Relaxed surfaces of ScSbNa2Se4 (R-3m)

Miller indices refer to the conventional cell with roughly a = 4.0 Å, c = 41.3 Å. A slab's termination, or an adsorbate's site, needn't be the most stable one. Unless it was free, the lattice is the bulk crystal's, which may come from another functional.

A (01-15) slab (16 Na, 8 Sb, 8 Sc and 32 Se atoms), relaxed in r2SCAN+rVV10:
64
Lattice="7.9999 0 0 2 14.9918 0 0 0 27.6875" pbc="T T F"
Sb 6 3.724 7.347
Se 4.024 2.147 7.771
Se 7.976 2.148 7.77
Na 3.997 14.817 8.11
Na 8.002 14.929 8.258
Se 1.999 12.74 8.655
Se 6 12.745 8.654
Sc 4.005 11.16 9.429
Sc 7.995 11.163 9.429
Se 6 5.008 9.642
Se 1.999 9.283 9.603
Se 6 9.28 9.611
Na 3.95 7.118 9.775
Na 8.049 7.118 9.776
Se 2 4.847 10.053
Sb 3.891 2.903 10.46
Sb 8.107 2.902 10.461
Se 2 0.979 10.818
Se 6 0.844 11.113
Na 2.002 13.721 11.476
Na 5.998 13.722 11.477
Se 3.998 11.529 11.988
Se 8.002 11.52 11.989
Sc 2 9.646 12.302
Sc 6 9.651 12.302
Se 4.005 7.843 12.696
Se 7.995 7.845 12.702
Na 2.001 5.593 12.874
Na 5.999 5.599 12.859
Se 4.028 3.493 13.356
Se 7.971 3.493 13.356
Sb 6 1.518 13.705
Sb 2 1.467 13.982
Se 2.029 14.484 14.332
Se 5.971 14.484 14.331
Na 4 12.378 14.829
Na 7.999 12.384 14.813
Se 2.005 10.133 14.986
Se 5.994 10.134 14.991
Sc 4 8.326 15.385
Sc 8 8.331 15.385
Se 6.002 6.449 15.7
Se 1.998 6.457 15.699
Na 4.002 4.255 16.21
Na 7.998 4.256 16.212
Se 2 2.142 16.574
Se 6 2.006 16.87
Sb 4.109 0.082 17.228
Sb 7.893 0.083 17.227
Se 8 13.13 17.635
Na 1.951 10.859 17.911
Na 6.05 10.86 17.912
Se 4 12.97 18.046
Se 3.999 8.697 18.076
Se 8.001 8.694 18.084
Sc 2.005 6.814 18.259
Sc 5.995 6.817 18.258
Se 4 5.232 19.034
Se 8.001 5.238 19.033
Na 1.998 3.049 19.43
Na 6.003 3.16 19.578
Se 3.976 0.838 19.917
Se 8.023 0.838 19.917
Sb 4 14.253 20.341

A (01-15) slab (8 Na, 4 Sb, 4 Sc and 16 Se atoms), relaxed in r2SCAN+rVV10 with the first 12 atoms held:
32
Lattice="3.9999 0 0 2 14.9918 0 0 0 27.3429" pbc="T T F"
Se 4 13.148 11.478
Na 2 10.975 11.822
Se 4 8.797 12.165
Sc 2 6.988 12.661
Se 4 5.178 13.157
Na 2 3 13.499
Se 4 0.828 13.844
Sb 4 13.817 14.259
Se 2 11.814 14.674
Na 4 9.641 15.019
Se 2 7.463 15.362
Sc 4 5.654 15.858
Se 4 3.591 7.266
Sb 2 1.852 7.66
Se 2 14.364 8.247
Na 4 12.204 8.531
Se 2 9.992 8.93
Sc 4 8.387 9.623
Se 2 6.536 9.996
Na 4 4.404 10.053
Se 2 2.153 10.286
Sb 4 0.056 10.702
Se 2 3.788 16.246
Na 4 1.489 16.643
Se 4 14.31 17.154
Sb 2 12.176 17.353
Se 4 10.313 17.849
Na 2 8.228 18.18
Se 4 6.073 18.57
Sc 2 4.238 18.761
Na 2 0.665 19.613
Se 4 2.633 19.581

A (01-18) slab (8 Na, 4 Sb, 4 Sc and 16 Se atoms), relaxed in r2SCAN+rVV10 with the first 16 atoms held:
32
Lattice="3.9999 0 0 0 16.6359 0 0 0 23.8207" pbc="T T F"
Se 2 10.813 10.331
Se 2 2.669 10.447
Na 0 13.016 10.413
Sb 0 0.624 10.47
Na 0 4.868 10.527
Sc 0 8.942 10.47
Se 2 15.214 10.493
Se 2 7.071 10.609
Se 0 8.89 13.212
Se 0 0.746 13.328
Na 2 11.093 13.294
Na 2 2.944 13.407
Sc 2 7.018 13.351
Se 0 13.291 13.374
Sb 2 15.336 13.351
Se 0 5.147 13.49
Se 0 12.649 7.39
Na 2 14.92 7.521
Na 2 6.833 7.649
Se 0 0.578 7.714
Sb 2 2.73 7.735
Se 0 4.659 7.652
Se 0 9.026 7.719
Sc 2 10.927 7.767
Sc 0 5.034 16.054
Se 2 6.935 16.102
Sb 0 13.231 16.086
Se 2 15.383 16.106
Na 0 9.127 16.171
Se 2 11.302 16.168
Na 0 1.04 16.3
Se 2 3.311 16.43

A (0 1 -1 11) slab (20 Na, 10 Sb, 10 Sc and 40 Se atoms), relaxed in r2SCAN+rVV10 with the first 32 atoms held:
80
Lattice="7.9999 0 0 2 18.7816 0 0 0 27.659" pbc="T T F"
Se 4 15.606 11.555
Se 8 15.606 11.555
Sb 2 17.631 11.847
Sb 6 17.631 11.847
Se 2 0.874 12.138
Se 6 0.874 12.138
Na 4 3.034 12.554
Na 8 3.034 12.554
Se 2 5.198 12.973
Se 6 5.198 12.973
Sc 4 7.068 13.123
Sc 8 7.068 13.123
Se 2 8.939 13.272
Se 6 8.939 13.272
Na 4 11.103 13.692
Na 8 11.103 13.692
Se 2 13.263 14.107
Se 6 13.263 14.107
Sb 4 15.288 14.398
Sb 8 15.288 14.398
Se 2 17.313 14.69
Se 6 17.313 14.69
Na 2 0.691 15.105
Na 6 0.691 15.105
Se 4 2.855 15.525
Se 8 2.855 15.525
Sc 2 4.726 15.674
Sc 6 4.726 15.674
Se 4 6.596 15.824
Se 8 6.596 15.824
Na 2 8.76 16.243
Na 6 8.76 16.243
Na 8 8.074 7.557
Se 2.009 9.961 7.927
Se 5.991 9.96 7.927
Se 2.004 13.555 8.205
Se 5.996 13.556 8.205
Sc 4 11.783 8.348
Sc 8 11.787 8.377
Na 8.003 15.741 8.588
Na 3.999 15.75 8.579
Se 2.033 17.983 9.11
Se 5.959 17.991 9.106
Sb 2.011 1.172 9.439
Sb 6.016 1.475 9.492
Se 7.975 3.289 9.645
Se 4.012 3.253 9.651
Na 2.033 5.322 10.091
Na 5.964 5.335 10.082
Se 3.997 7.498 10.424
Se 8.002 7.479 10.383
Sc 5.976 9.349 10.55
Sc 2.024 9.35 10.551
Se 4.001 11.228 10.873
Se 7.999 11.211 10.889
Na 1.996 13.44 11.175
Na 6.004 13.44 11.175
Se 4 10.916 16.902
Se 8 10.925 16.87
Sb 1.979 13.058 17.216
Sb 6.02 13.058 17.216
Se 7.999 15.031 17.354
Se 4 15.101 17.383
Na 1.978 17.313 17.636
Na 6.021 17.313 17.637
Sc 3.998 2.385 18.046
Sc 8.001 2.387 18.046
Se 1.999 0.621 18.201
Se 6 0.628 18.188
Se 2.002 4.231 18.385
Se 5.998 4.229 18.386
Na 4.001 6.358 18.776
Na 8 6.353 18.796
Se 1.99 8.436 19.159
Se 6.01 8.437 19.159
Sb 8 10.13 19.416
Sb 4 10.6 19.507
Se 1.996 12.548 19.83
Se 6.003 12.548 19.83
Na 4 14.457 20.175

A (01-12) slab (16 Na, 8 Sb, 8 Sc and 32 Se atoms), relaxed in r2SCAN+rVV10:
64
Lattice="7.9999 0 0 0 14.0269 0 0 0 28.6007" pbc="T T F"
Na 7.978 2.212 7.685
Na 6.005 9.817 7.678
Se 4.013 7.871 8.184
Se 7.993 7.857 8.17
Se 6.026 0.276 8.3
Se 1.996 0.378 8.361
Sb 5.999 6.323 8.955
Sb 2.009 6.024 9.114
Sc 0.04 13.068 9.51
Sc 3.974 13.119 9.488
Se 0.067 4.05 9.943
Se 3.945 4.081 10.018
Se 2.022 11.305 10.138
Se 5.992 11.28 10.134
Na 5.968 2.032 10.705
Na 2.023 2.044 10.829
Na 0.044 9.222 10.761
Na 3.967 9.212 10.775
Se 1.99 7.09 11.489
Se 6.015 7.098 11.49
Se 4.012 0.033 11.894
Se 7.994 0.029 11.896
Sb 4.028 5.098 12.417
Sb 7.979 5.079 12.461
Sc 2 12.316 12.636
Sc 6.006 12.313 12.65
Se 6 3.363 13.32
Se 2.005 3.425 13.508
Se 0.002 10.649 13.454
Se 4 10.652 13.46
Na 2 8.574 14.182
Na 5.998 8.576 14.154
Na 0 1.461 14.418
Na 4.002 1.459 14.447
Se 7.995 6.61 15.092
Se 1.998 13.413 15.147
Se 6 13.41 15.14
Se 4 6.672 15.28
Sc 0 11.745 15.965
Sc 3.994 11.749 15.95
Sb 2.021 4.955 16.139
Sb 5.972 4.937 16.184
Se 2.006 10.006 16.705
Se 5.988 10.001 16.707
Se 0.01 2.945 17.111
Se 3.985 2.937 17.111
Na 1.956 0.813 17.84
Na 6.033 0.823 17.826
Na 7.977 7.991 17.772
Na 4.032 8.003 17.895
Se 4.008 12.782 18.467
Se 7.978 12.757 18.463
Se 6.055 5.953 18.583
Se 1.933 5.985 18.658
Sc 6.026 10.943 19.113
Sc 1.959 10.994 19.091
Sb 7.991 4.01 19.487
Sb 4.001 3.712 19.645
Se 0.004 9.657 20.24
Se 3.974 9.758 20.3
Se 2.007 2.178 20.431
Se 5.986 2.164 20.417
Na 3.995 0.217 20.923
Na 2.021 7.823 20.916
